Relaxed structures: Fm-3m NiSi2(110) on Ama2 Sr2GeSe4(010)

4 cells of NiSi2(110) on 1 of Sr2GeSe4(010), with [1-10] along [001]; the film is strained by −2.1% and −4.2% in the plane and +3.1% along its normal. The learned potential PET-MAD placed the film on the substrate, for up to three pairs of terminations. DFT then relaxed up to 6 Å on each side of the interface, with the rest of the substrate held and the rest of the film rigid, and the same atoms of each slab alone.

The interface (8 Ge, 28 Ni, 32 Se, 56 Si and 16 Sr atoms), relaxed in r2SCAN+rVV10:
140
Lattice="7.4389 0 0 0 10.2944 0 0 0 48" pbc="T T F"
Sr 0.286 0.104 7.029
Se 5.981 2.559 7.146
Se 1.189 7.544 7.104
Sr 3.903 7.481 8.545
Se 2.924 4.494 8.643
Se 2.708 0.74 8.691
Ge 4.27 2.562 8.74
Ge 0.185 7.567 9.262
Se 6.202 9.454 9.363
Se 6.27 5.707 9.512
Sr 0.462 3.074 9.676
Se 5.234 2.413 10.908
Se 1.916 7.646 10.909
Sr 3.89 5.057 11.717
Sr 3.647 10.262 11.677
Se 1.979 2.574 12.413
Se 5.119 7.721 12.475
Sr 0.406 7.721 13.692
Se 6.375 0.625 13.976
Se 6.375 4.522 13.976
Ge 0.275 2.574 14.06
Ge 3.994 7.721 14.572
Se 2.655 5.773 14.656
Se 2.655 9.669 14.656
Sr 4.126 2.574 14.94
Se 1.399 2.574 16.157
Se 5.699 7.721 16.219
Sr 0.002 0 16.956
Sr 0.002 5.147 16.956
Se 5.699 2.574 17.692
Se 1.399 7.721 17.755
Sr 4.126 7.721 18.972
Se 2.655 0.625 19.256
Ge 3.994 2.574 19.34
Se 2.655 4.522 19.256
Se 6.375 5.773 19.935
Ge 0.275 7.721 19.852
Se 6.375 9.669 19.935
Sr 0.406 2.574 20.22
Se 5.119 2.574 21.437
Se 1.979 7.721 21.499
Sr 3.654 5.059 22.247
Sr 3.793 10.284 22.251
Se 1.885 2.5 23.038
Se 5.166 7.595 23.01
Sr 0.422 8.115 24.199
Se 6.236 0.439 24.392
Ge 0.091 2.361 24.569
Se 6.059 4.204 24.68
Se 2.538 5.885 25.007
Ge 4.024 7.713 25.079
Se 2.765 9.673 25.296
Sr 4.247 2.058 26.071
Se 1.275 2.24 26.703
Se 5.608 7.532 26.841
Sr 0.454 5.113 26.909
Si 6.351 1.061 29.235
Ni 0.784 2.462 29.168
Si 2.691 6.229 29.223
Ni 4.582 7.604 29.169
Si 2.66 8.966 29.181
Si 2.685 1.068 29.256
Ni 4.514 2.425 29.344
Si 2.704 3.806 29.26
Si 6.322 3.806 29.32
Si 6.47 8.976 29.257
Si 6.418 6.241 29.403
Ni 0.832 7.566 29.356
Si 0.815 1.188 31.098
Si 0.82 3.698 31.121
Si 4.528 6.345 31.123
Si 4.54 8.855 31.09
Si 4.543 1.172 31.223
Si 4.532 3.69 31.23
Si 0.831 6.322 31.24
Si 0.829 8.848 31.212
Ni 2.689 5.015 31.307
Ni 2.68 10.162 31.309
Ni 6.405 10.164 31.325
Ni 6.39 5.005 31.36
Ni 0.824 2.44 33.135
Ni 4.538 7.594 33.134
Si 2.68 1.129 33.185
Si 6.403 1.131 33.193
Ni 4.541 2.435 33.206
Si 2.681 3.748 33.188
Si 6.401 3.74 33.213
Si 2.684 6.281 33.192
Si 6.398 6.287 33.207
Ni 0.825 7.588 33.207
Si 2.681 8.9 33.188
Si 6.402 8.897 33.188
Si 0.823 1.182 35.132
Si 4.543 1.182 35.132
Si 0.822 3.701 35.13
Si 4.541 3.701 35.13
Ni 2.682 5.015 35.13
Ni 6.401 5.015 35.13
Si 0.823 6.33 35.132
Si 4.543 6.33 35.132
Si 0.822 8.848 35.13
Si 4.541 8.848 35.13
Ni 2.682 10.162 35.13
Ni 6.401 10.162 35.13
Si 2.681 1.144 37.055
Si 6.401 1.144 37.055
Ni 0.821 2.443 37.058
Ni 4.541 2.443 37.058
Si 2.682 3.741 37.057
Si 6.401 3.741 37.057
Si 2.681 6.291 37.055
Si 6.401 6.291 37.055
Ni 0.821 7.59 37.058
Ni 4.541 7.59 37.058
Si 2.682 8.888 37.057
Si 6.401 8.888 37.057
Ni 2.682 5.018 38.903
Ni 6.401 5.018 38.903
Ni 2.682 10.166 38.903
Ni 6.401 10.166 38.903
Si 0.823 1.178 39.056
Si 4.542 1.178 39.056
Si 0.823 3.713 39.053
Si 4.542 3.713 39.053
Si 0.823 6.325 39.056
Si 4.542 6.325 39.056
Si 0.823 8.86 39.053
Si 4.542 8.86 39.053
Ni 0.824 2.448 40.893
Ni 4.544 2.448 40.893
Ni 0.824 7.595 40.893
Ni 4.544 7.595 40.893
Si 2.685 1.077 41.004
Si 6.405 1.077 41.004
Si 2.685 3.816 41.004
Si 6.404 3.816 41.004
Si 2.685 6.224 41.004
Si 6.405 6.224 41.004
Si 2.685 8.964 41.004
Si 6.404 8.964 41.004

The strained slab of Fm-3m NiSi2(110) alone (28 Ni and 56 Si atoms), relaxed in r2SCAN+rVV10:
84
Lattice="7.4389 0 0 0 10.2944 0 0 0 25.6" pbc="T T F"
Si 2.691 1.059 6.921
Si 6.41 1.059 6.921
Si 2.691 3.807 6.92
Si 6.41 3.807 6.92
Si 2.691 6.206 6.921
Si 6.41 6.206 6.921
Si 2.691 8.954 6.92
Si 6.41 8.954 6.92
Ni 0.831 2.433 6.991
Ni 4.55 2.433 6.991
Ni 0.831 7.58 6.991
Ni 4.55 7.58 6.991
Si 0.831 1.171 8.845
Si 4.55 1.171 8.845
Si 0.831 3.695 8.845
Si 4.55 3.695 8.845
Si 0.831 6.318 8.845
Si 4.55 6.318 8.845
Si 0.831 8.842 8.845
Si 4.55 8.842 8.845
Ni 2.691 5.006 8.992
Ni 6.41 5.006 8.992
Ni 2.691 10.153 8.992
Ni 6.41 10.153 8.992
Ni 0.831 2.432 10.846
Ni 4.55 2.432 10.846
Ni 0.831 7.58 10.846
Ni 4.55 7.58 10.846
Si 2.69 1.126 10.86
Si 6.41 1.126 10.86
Si 2.69 3.74 10.86
Si 6.41 3.74 10.86
Si 2.69 6.273 10.86
Si 6.41 6.273 10.86
Si 2.69 8.887 10.86
Si 6.41 8.887 10.86
Si 0.831 1.173 12.802
Si 4.551 1.173 12.802
Si 0.829 3.692 12.8
Si 4.549 3.692 12.8
Ni 2.69 5.006 12.801
Ni 6.409 5.006 12.801
Si 0.831 6.321 12.802
Si 4.551 6.321 12.802
Si 0.829 8.839 12.8
Si 4.549 8.839 12.8
Ni 2.69 10.153 12.801
Ni 6.409 10.153 12.801
Si 2.689 1.135 14.725
Si 6.409 1.135 14.725
Ni 0.829 2.434 14.729
Ni 4.549 2.434 14.729
Si 2.69 3.732 14.727
Si 6.409 3.732 14.727
Si 2.689 6.282 14.725
Si 6.409 6.282 14.725
Ni 0.829 7.581 14.729
Ni 4.549 7.581 14.729
Si 2.69 8.879 14.727
Si 6.409 8.879 14.727
Ni 2.69 5.009 16.574
Ni 6.409 5.009 16.574
Ni 2.69 10.157 16.574
Ni 6.409 10.157 16.574
Si 0.83 1.169 16.727
Si 4.55 1.169 16.727
Si 0.831 3.704 16.723
Si 4.55 3.704 16.723
Si 0.83 6.316 16.727
Si 4.55 6.316 16.727
Si 0.831 8.851 16.723
Si 4.55 8.851 16.723
Ni 0.832 2.439 18.563
Ni 4.551 2.439 18.563
Ni 0.832 7.586 18.563
Ni 4.551 7.586 18.563
Si 2.693 1.068 18.675
Si 6.412 1.068 18.675
Si 2.693 3.807 18.674
Si 6.412 3.807 18.674
Si 2.693 6.215 18.675
Si 6.412 6.215 18.675
Si 2.693 8.955 18.674
Si 6.412 8.955 18.674
